Relaxed surfaces of SrMg6Sn2 (P4/mmm)

Miller indices refer to the conventional cell with roughly a = 4.6 Å, c = 10.9 Å. A slab's termination, or an adsorbate's site, needn't be the most stable one. Unless it was free, the lattice is the bulk crystal's, which may come from another functional.

A (112) slab (18 Mg, 6 Sn and 3 Sr atoms), relaxed in RPBE:
27
Lattice="6.6607 0 0 0 12.8617 0 0 0 22.6594" pbc="T T F"
Sn 0 6.336 7.404
Mg 1.603 4.014 8.314
Mg 5.058 4.014 8.314
Mg 3.33 1.319 8.523
Sr 3.33 7.493 8.48
Mg 0 1.273 8.59
Mg 1.674 11.433 8.72
Mg 4.987 11.433 8.72
Sn 0 8.922 8.909
Sn 3.33 4.647 10.635
Mg 1.614 2.304 11.226
Mg 5.047 2.304 11.226
Sr 0 5.963 11.33
Mg 0 12.394 11.33
Mg 3.33 12.394 11.33
Mg 1.614 9.622 11.433
Mg 5.047 9.622 11.433
Sn 3.33 7.279 12.024
Sn 0 3.004 13.751
Mg 1.674 0.493 13.939
Mg 4.987 0.493 13.939
Mg 3.33 10.607 14.137
Mg 0 10.653 14.069
Sr 3.33 4.433 14.179
Mg 1.603 7.912 14.346
Mg 5.058 7.912 14.346
Sn 0 5.59 15.256

A (112) slab with H added as an adsorbate (1 H, 18 Mg, 6 Sn and 3 Sr atoms), relaxed in RPBE with the first 15 atoms held:
28
Lattice="6.6607 0 0 0 12.8617 0 0 0 22.6594" pbc="T T F"
Sn 0 6.336 6.154
Mg 1.603 4.014 7.064
Mg 5.058 4.014 7.064
Sr 3.33 7.493 7.23
Mg 0 1.273 7.34
Mg 3.33 1.319 7.273
Mg 1.674 11.433 7.47
Mg 4.987 11.433 7.47
Sn 0 8.922 7.659
Sn 3.33 4.647 9.385
Mg 1.614 2.304 9.976
Mg 5.047 2.304 9.976
Sr 0 5.963 10.08
Mg 0 12.394 10.08
Mg 3.33 12.394 10.08
Mg 1.612 9.608 10.163
Mg 5.049 9.608 10.163
Sn 3.33 7.258 10.815
Sn 0 3.077 12.401
Mg 1.77 0.69 12.787
Mg 4.891 0.69 12.787
Mg 3.33 10.645 12.786
Mg 0 10.763 12.798
Sr 3.33 4.236 13.042
Mg 1.577 7.917 13.072
Mg 5.084 7.917 13.072
H 3.33 1.649 13.629
Sn 0 5.596 14.024

A (112) slab with H added as an adsorbate (1 H, 18 Mg, 6 Sn and 3 Sr atoms), relaxed in RPBE with the first 15 atoms held:
28
Lattice="6.6607 0 0 0 12.8617 0 0 0 22.6594" pbc="T T F"
Sn 0 6.336 6.154
Mg 1.603 4.014 7.064
Mg 5.058 4.014 7.064
Sr 3.33 7.493 7.23
Mg 0 1.273 7.34
Mg 3.33 1.319 7.273
Mg 1.674 11.433 7.47
Mg 4.987 11.433 7.47
Sn 0 8.922 7.659
Sn 3.33 4.647 9.385
Mg 1.614 2.304 9.976
Mg 5.047 2.304 9.976
Sr 0 5.963 10.08
Mg 0 12.394 10.08
Mg 3.33 12.394 10.08
Mg 1.638 9.617 10.168
Mg 5.023 9.617 10.168
Sn 3.33 7.267 10.748
Sn 0 3.039 12.49
Mg 1.655 0.486 12.671
Mg 5.006 0.486 12.671
Mg 0 10.65 12.725
Mg 3.33 10.563 12.86
Sr 3.33 4.381 12.954
Mg 1.637 7.87 13.125
Mg 5.023 7.87 13.125
H 3.33 8.752 13.879
Sn 0 5.573 14.105

A (112) slab with H added as an adsorbate (1 H, 18 Mg, 6 Sn and 3 Sr atoms), relaxed in RPBE with the first 15 atoms held:
28
Lattice="6.6607 0 0 0 12.8617 0 0 0 22.6594" pbc="T T F"
Sn 0 6.336 6.154
Mg 1.603 4.014 7.064
Mg 5.058 4.014 7.064
Sr 3.33 7.493 7.23
Mg 0 1.273 7.34
Mg 3.33 1.319 7.273
Mg 1.674 11.433 7.47
Mg 4.987 11.433 7.47
Sn 0 8.922 7.659
Sn 3.33 4.647 9.385
Mg 1.614 2.304 9.976
Mg 5.047 2.304 9.976
Sr 0 5.963 10.08
Mg 0 12.394 10.08
Mg 3.33 12.394 10.08
Mg 1.625 9.617 10.168
Mg 5.035 9.617 10.168
Sn 3.33 7.286 10.687
Sn 0 2.983 12.48
Mg 1.666 0.485 12.672
Mg 4.994 0.485 12.672
Mg 0 10.583 12.806
Mg 3.33 10.653 12.794
Sr 3.33 4.654 13.081
Mg 1.717 7.813 13.173
Mg 4.944 7.813 13.173
Sn 0 5.512 13.941
H 3.33 7.181 14.093

A (112) slab with H added as an adsorbate (1 H, 18 Mg, 6 Sn and 3 Sr atoms), relaxed in RPBE with the first 15 atoms held:
28
Lattice="6.6607 0 0 0 12.8617 0 0 0 22.6594" pbc="T T F"
Sn 0 6.336 6.154
Mg 1.603 4.014 7.064
Mg 5.058 4.014 7.064
Sr 3.33 7.493 7.23
Mg 0 1.273 7.34
Mg 3.33 1.319 7.273
Mg 1.674 11.433 7.47
Mg 4.987 11.433 7.47
Sn 0 8.922 7.659
Sn 3.33 4.647 9.385
Mg 1.614 2.304 9.976
Mg 5.047 2.304 9.976
Sr 0 5.963 10.08
Mg 0 12.394 10.08
Mg 3.33 12.394 10.08
Mg 1.611 9.599 10.179
Mg 5.051 9.598 10.18
Sn 3.332 7.268 10.794
Sn 6.659 2.935 12.498
Mg 1.678 0.478 12.69
Mg 4.979 0.478 12.689
Mg 6.658 10.653 12.785
Sr 3.326 4.37 12.881
Mg 3.327 10.65 12.917
Mg 1.658 7.977 13.125
Mg 4.989 7.98 13.136
Sn 6.65 5.656 13.858
H 0.022 5.339 15.588

A (113) slab (36 Mg, 12 Sn and 6 Sr atoms), relaxed in RPBE:
54
Lattice="13.3213 0 0 3.3303 14.862 0 0 0 22.7966" pbc="T T F"
Sr 13.323 0.12 7.939
Sn 10.061 1.21 8.44
Sn 3.263 1.223 8.455
Mg 4.951 3.675 8.647
Mg 8.36 3.641 8.655
Mg 1.645 3.705 8.677
Mg 11.684 3.676 8.688
Sn 9.966 11.459 8.848
Sn 3.362 11.564 8.758
Mg 13.328 6.381 9.024
Mg 3.357 6.391 9.077
Mg 6.655 6.353 9.071
Mg 9.959 6.358 9.107
Mg 4.966 9.148 9.448
Mg 11.615 9.095 9.383
Mg 15.059 9.156 9.362
Mg 8.335 9.091 9.484
Sr 6.673 12.628 10.002
Sr 13.312 12.59 10.019
Mg 5.016 1.233 10.854
Mg 8.342 1.205 10.873
Sn 10.006 13.565 10.883
Mg 11.627 1.238 11.009
Mg 1.671 1.261 11.002
Sn 3.311 13.567 11.033
Mg 3.342 4.086 11.391
Mg 6.661 4.073 11.398
Mg 9.98 4.059 11.406
Mg 13.321 4.073 11.398
Mg 1.694 6.907 11.787
Mg 11.65 6.884 11.795
Sn 13.341 9.44 11.764
Mg 4.979 6.941 11.923
Mg 8.305 6.912 11.943
Sn 6.646 9.443 11.914
Sr 3.34 10.418 12.777
Sr 9.978 10.38 12.795
Mg 8.317 13.916 13.313
Mg 11.686 13.859 13.349
Mg 5.037 13.912 13.414
Mg 14.914 13.852 13.435
Mg 3.363 1.788 13.689
Mg 6.666 1.793 13.726
Mg 9.965 1.754 13.72
Mg 13.314 1.765 13.773
Sn 6.686 11.549 13.948
Sn 13.29 11.443 14.038
Mg 11.676 4.441 14.119
Mg 1.637 4.47 14.108
Mg 4.962 4.505 14.141
Mg 8.37 4.471 14.149
Sn 10.058 6.922 14.341
Sn 3.26 6.935 14.356
Sr 13.32 8.026 14.858

A (113) slab with H added as an adsorbate (1 H, 36 Mg, 12 Sn and 6 Sr atoms), relaxed in RPBE with the first 35 atoms held:
55
Lattice="13.3213 0 0 3.3303 14.862 0 0 0 22.7966" pbc="T T F"
Sr 13.323 0.12 6.689
Sn 3.263 1.223 7.205
Sn 10.061 1.21 7.19
Mg 8.36 3.641 7.405
Mg 1.645 3.705 7.427
Mg 4.951 3.675 7.397
Mg 11.684 3.676 7.438
Sn 3.362 11.564 7.508
Sn 9.966 11.459 7.598
Mg 3.357 6.391 7.827
Mg 6.655 6.353 7.821
Mg 13.328 6.381 7.774
Mg 9.959 6.358 7.857
Mg 11.615 9.095 8.133
Mg 15.059 9.156 8.112
Mg 4.966 9.148 8.198
Mg 8.335 9.091 8.234
Sr 6.673 12.628 8.752
Sr 13.312 12.59 8.769
Mg 5.016 1.233 9.604
Mg 8.342 1.205 9.623
Sn 10.006 13.565 9.633
Mg 11.627 1.238 9.759
Mg 1.671 1.261 9.752
Sn 3.311 13.567 9.783
Mg 3.342 4.086 10.141
Mg 6.661 4.073 10.148
Mg 13.321 4.073 10.148
Mg 9.98 4.059 10.156
Mg 1.694 6.907 10.537
Mg 11.65 6.884 10.545
Sn 13.341 9.44 10.514
Mg 4.979 6.941 10.673
Mg 8.305 6.912 10.693
Sn 6.646 9.443 10.664
Sr 3.339 10.391 11.528
Sr 9.974 10.385 11.56
Mg 11.693 13.843 12.111
Mg 8.308 13.887 12.086
Mg 14.968 13.827 12.214
Mg 4.996 13.877 12.188
Mg 3.396 1.793 12.387
Mg 9.927 1.77 12.421
Mg 13.314 1.744 12.474
Mg 6.665 1.781 12.472
Mg 1.647 4.442 12.85
Sn 13.308 11.431 12.817
Sn 6.674 11.514 12.767
Mg 11.667 4.417 12.864
Mg 4.971 4.502 12.874
Mg 8.359 4.476 12.883
Sn 3.259 6.912 13.111
Sn 10.058 6.908 13.095
H 3.317 14.641 13.113
Sr 13.32 8.013 13.617

A (113) slab with H added as an adsorbate (1 H, 36 Mg, 12 Sn and 6 Sr atoms), relaxed in RPBE with the first 35 atoms held:
55
Lattice="13.3213 0 0 3.3303 14.862 0 0 0 22.7966" pbc="T T F"
Sr 13.323 0.12 6.689
Sn 3.263 1.223 7.205
Sn 10.061 1.21 7.19
Mg 8.36 3.641 7.405
Mg 1.645 3.705 7.427
Mg 4.951 3.675 7.397
Mg 11.684 3.676 7.438
Sn 3.362 11.564 7.508
Sn 9.966 11.459 7.598
Mg 3.357 6.391 7.827
Mg 6.655 6.353 7.821
Mg 13.328 6.381 7.774
Mg 9.959 6.358 7.857
Mg 11.615 9.095 8.133
Mg 15.059 9.156 8.112
Mg 4.966 9.148 8.198
Mg 8.335 9.091 8.234
Sr 6.673 12.628 8.752
Sr 13.312 12.59 8.769
Mg 5.016 1.233 9.604
Mg 8.342 1.205 9.623
Sn 10.006 13.565 9.633
Mg 11.627 1.238 9.759
Mg 1.671 1.261 9.752
Sn 3.311 13.567 9.783
Mg 3.342 4.086 10.141
Mg 6.661 4.073 10.148
Mg 13.321 4.073 10.148
Mg 9.98 4.059 10.156
Mg 1.694 6.907 10.537
Mg 11.65 6.884 10.545
Sn 13.341 9.44 10.514
Mg 4.979 6.941 10.673
Mg 8.305 6.912 10.693
Sn 6.646 9.443 10.664
Sr 3.334 10.435 11.541
Sr 9.984 10.4 11.551
Mg 5.042 13.935 12.146
Mg 8.318 13.941 12.064
Mg 11.69 13.882 12.099
Mg 14.914 13.876 12.181
Mg 3.308 1.86 12.423
Mg 6.675 1.823 12.468
Mg 10.017 1.82 12.452
Mg 13.317 1.827 12.46
Sn 6.688 11.565 12.68
Sn 13.296 11.449 12.763
Mg 4.958 4.532 12.88
Mg 8.379 4.502 12.888
Mg 1.538 4.62 12.987
Mg 11.78 4.599 12.997
Sn 10.008 6.975 13.041
Sn 3.315 6.983 13.064
Sr 13.322 7.877 13.635
H 13.314 5.427 14.036

A (113) slab with H added as an adsorbate (1 H, 36 Mg, 12 Sn and 6 Sr atoms), relaxed in RPBE with the first 35 atoms held:
55
Lattice="13.3213 0 0 3.3303 14.862 0 0 0 22.7966" pbc="T T F"
Sr 13.323 0.12 6.689
Sn 3.263 1.223 7.205
Sn 10.061 1.21 7.19
Mg 8.36 3.641 7.405
Mg 1.645 3.705 7.427
Mg 4.951 3.675 7.397
Mg 11.684 3.676 7.438
Sn 3.362 11.564 7.508
Sn 9.966 11.459 7.598
Mg 3.357 6.391 7.827
Mg 6.655 6.353 7.821
Mg 13.328 6.381 7.774
Mg 9.959 6.358 7.857
Mg 11.615 9.095 8.133
Mg 15.059 9.156 8.112
Mg 4.966 9.148 8.198
Mg 8.335 9.091 8.234
Sr 6.673 12.628 8.752
Sr 13.312 12.59 8.769
Mg 5.016 1.233 9.604
Mg 8.342 1.205 9.623
Sn 10.006 13.565 9.633
Mg 11.627 1.238 9.759
Mg 1.671 1.261 9.752
Sn 3.311 13.567 9.783
Mg 3.342 4.086 10.141
Mg 6.661 4.073 10.148
Mg 13.321 4.073 10.148
Mg 9.98 4.059 10.156
Mg 1.694 6.907 10.537
Mg 11.65 6.884 10.545
Sn 13.341 9.44 10.514
Mg 4.979 6.941 10.673
Mg 8.305 6.912 10.693
Sn 6.646 9.443 10.664
Sr 9.981 10.381 11.523
Sr 3.352 10.588 11.716
Mg 8.321 13.929 12.078
Mg 11.713 13.866 12.101
Mg 15.033 13.744 12.306
Mg 4.915 13.788 12.289
Mg 3.342 1.78 12.432
Mg 9.992 1.742 12.467
Mg 6.672 1.795 12.471
Mg 13.324 1.842 12.458
Sn 6.785 11.52 12.69
Mg 1.648 4.493 12.842
Sn 13.218 11.41 12.768
Mg 4.968 4.514 12.869
Mg 8.367 4.471 12.876
Mg 11.667 4.453 12.854
Sn 3.267 6.949 13.104
Sn 10.049 6.922 13.081
H 3.323 13.015 13.165
Sr 13.31 8.026 13.616
